Relaxed point defects in Ba2Pd2Zn (Immm)

Each is one defect in a periodic cell, named by the atoms that it adds and removes. Nearby atoms may have rearranged, and its site needn't be the most stable one. Unless it was free, the lattice is the bulk crystal's, which may come from another functional.

One Ba vacancy (Ba23Pd24Zn12), relaxed in r2SCAN:
59
Lattice="0 -5.9912 -9.8023 0 -11.9824 0 -13.6275 -23.9647 0" pbc="T T T"
Pd -9.107 -31.363 -9.755
Pd -9.107 -28.549 -9.755
Pd -9.11 -25.382 -9.783
Pd -4.518 -25.382 -9.783
Pd -9.11 -22.547 -9.783
Pd -4.518 -22.547 -9.783
Pd -4.521 -19.381 -9.755
Pd -4.521 -16.566 -9.755
Zn -11.376 -35.947 -9.724
Zn -6.814 -17.974 -9.743
Zn -2.251 -11.982 -9.724
Ba -11.553 -32.643 -7.862
Ba -11.553 -27.268 -7.862
Ba -6.814 -26.91 -7.904
Ba -6.814 -21.019 -7.904
Ba -2.074 -15.286 -7.862
Ba -2.074 -8.679 -7.862
Ba 0 -11.982 -6.867
Ba -9.196 -23.965 -6.848
Ba -4.431 -11.982 -6.848
Ba -9.019 -29.956 -6.716
Ba -4.608 -17.974 -6.716
Pd -11.347 -34.386 -4.925
Pd -11.261 -31.622 -4.853
Pd -11.261 -28.29 -4.853
Zn -9.061 -26.906 -4.896
Pd -11.347 -25.526 -4.925
Pd -6.814 -25.462 -4.899
Pd -6.814 -22.467 -4.899
Zn -9.061 -21.024 -4.896
Zn -4.566 -21.024 -4.896
Pd -6.814 -19.657 -4.868
Pd -6.814 -16.29 -4.868
Pd -2.367 -16.307 -4.853
Zn -4.566 -14.923 -4.896
Zn 0 -14.911 -4.922
Pd -2.28 -13.543 -4.925
Pd -2.28 -10.421 -4.925
Zn 0 -9.054 -4.922
Pd -2.367 -7.657 -4.853
Ba 0 -5.991 -3.571
Ba 0 -11.982 -3.094
Ba -9.117 -23.965 -3.008
Ba -9.042 -17.974 -3.022
Ba -4.585 -17.974 -3.022
Ba -4.51 -11.982 -3.008
Ba -11.386 -32.856 -1.86
Ba -11.386 -27.056 -1.86
Ba -2.242 -15.074 -1.86
Ba -2.242 -8.891 -1.86
Ba -6.814 -20.998 -1.814
Ba -6.814 -14.949 -1.814
Zn -11.349 -23.965 -0.19
Zn -2.278 -11.982 -0.19
Pd 0 -10.609 -0.184
Pd 0 -1.373 -0.184
Zn -6.814 -17.974 -0.027
Pd 0 -7.377 -0.041
Pd 0 -4.606 -0.041

One Pd vacancy (Ba24Pd23Zn12), relaxed in r2SCAN:
59
Lattice="0 -5.9912 -9.8023 0 -11.9824 0 -13.6275 -23.9647 0" pbc="T T T"
Ba -11.383 -26.958 -7.968
Ba -2.244 -14.975 -7.968
Ba -11.364 -32.946 -7.912
Ba -6.814 -26.953 -7.946
Ba -6.814 -20.973 -7.9
Ba -2.264 -8.981 -7.912
Ba -9.098 -29.947 -6.773
Ba -9.09 -23.956 -6.766
Ba -4.538 -23.956 -6.766
Ba -4.529 -17.964 -6.773
Ba 0 -11.97 -6.778
Ba 0 -6.04 -6.772
Zn 0 -14.991 -4.976
Pd -11.355 -34.349 -4.87
Pd -11.357 -31.555 -4.863
Pd -11.355 -28.358 -4.933
Zn -9.086 -26.955 -4.928
Pd -11.357 -25.564 -4.939
Pd -6.814 -25.553 -4.917
Pd -6.814 -22.365 -4.881
Zn -9.086 -20.964 -4.875
Zn -4.542 -20.964 -4.875
Pd -6.814 -19.562 -4.885
Pd -6.814 -16.374 -4.921
Pd -2.272 -16.376 -4.933
Zn -4.542 -14.973 -4.928
Pd -2.271 -13.581 -4.939
Pd -2.272 -10.384 -4.87
Pd -2.271 -7.59 -4.863
Zn 0 -9 -4.826
Ba -9.098 -23.956 -3.029
Ba -9.09 -17.965 -3.037
Ba -4.538 -17.965 -3.037
Ba -4.529 -11.973 -3.029
Ba 0 -12.031 -3.03
Ba 0 -5.979 -3.025
Ba -11.364 -26.955 -1.89
Ba -6.814 -20.962 -1.856
Ba -6.814 -14.982 -1.903
Ba -2.264 -14.973 -1.89
Ba -11.383 -32.949 -1.834
Ba -2.244 -8.984 -1.834
Zn -11.329 -29.903 0
Pd -9.015 -25.479 0
Zn -11.268 -24.082 0
Pd -9.094 -22.631 0
Pd -9.088 -19.352 0
Pd -4.539 -19.352 0
Zn -6.814 -17.953 0
Pd -9.068 -16.535 0
Pd -4.559 -16.535 0
Pd -4.612 -13.497 0
Zn -2.36 -12.1 0
Zn -6.814 -11.986 0
Pd -4.533 -10.649 0
Pd 0 -7.148 0
Zn -2.298 -5.938 0
Pd 0 -4.395 0
Pd 0 -1.264 0

One Zn vacancy (Ba24Pd24Zn11), relaxed in r2SCAN:
59
Lattice="0 -5.9912 -9.8023 0 -11.9824 0 -13.6275 -23.9647 0" pbc="T T T"
Pd -9.096 -31.357 -9.797
Pd -9.096 -22.564 -9.797
Pd -4.531 -22.564 -9.797
Pd -4.531 -19.375 -9.797
Pd 0 -16.578 -9.767
Pd 0 -13.378 -9.767
Ba -11.42 -32.951 -7.923
Ba -11.304 -26.96 -7.93
Ba -6.814 -26.96 -7.95
Ba -6.814 -20.969 -7.935
Ba -2.323 -14.978 -7.93
Ba -2.208 -8.987 -7.923
Ba -9.082 -29.965 -6.773
Ba -9.082 -23.955 -6.773
Ba -4.545 -23.955 -6.773
Ba -4.545 -17.983 -6.773
Ba 0 -12.105 -6.724
Ba 0 -5.868 -6.724
Pd -11.369 -34.364 -4.901
Pd -11.369 -31.539 -4.901
Pd -11.175 -28.392 -4.901
Zn -9.023 -26.96 -4.901
Pd -6.814 -25.551 -4.901
Pd -11.175 -25.529 -4.901
Pd -6.814 -22.363 -4.901
Zn -9.106 -20.969 -4.901
Zn -4.522 -20.969 -4.901
Pd -6.814 -19.575 -4.901
Pd -6.814 -16.387 -4.901
Pd -2.453 -16.41 -4.901
Zn -4.605 -14.978 -4.901
Pd -2.453 -13.546 -4.901
Pd -2.259 -10.399 -4.901
Zn 0 -8.987 -4.901
Pd -2.259 -7.574 -4.901
Ba 0 -12.105 -3.078
Ba 0 -5.868 -3.078
Ba -9.082 -23.955 -3.029
Ba -9.082 -17.983 -3.029
Ba -4.545 -17.983 -3.029
Ba -4.545 -11.973 -3.029
Ba -11.42 -32.951 -1.879
Ba -11.304 -26.96 -1.873
Ba -6.814 -20.969 -1.867
Ba -6.814 -14.978 -1.853
Ba -2.323 -14.978 -1.873
Ba -2.208 -8.987 -1.879
Zn -11.366 -29.956 0
Zn -11.366 -23.965 0
Pd -9.096 -22.564 -0.005
Pd -9.096 -19.375 -0.005
Pd -4.531 -19.375 -0.005
Zn -6.814 -17.974 0
Zn -6.814 -11.982 0
Zn -2.262 -11.982 0
Pd -4.531 -10.581 -0.005
Zn -2.262 -5.991 0
Pd 0 -4.596 -0.035
Pd 0 -1.395 -0.035
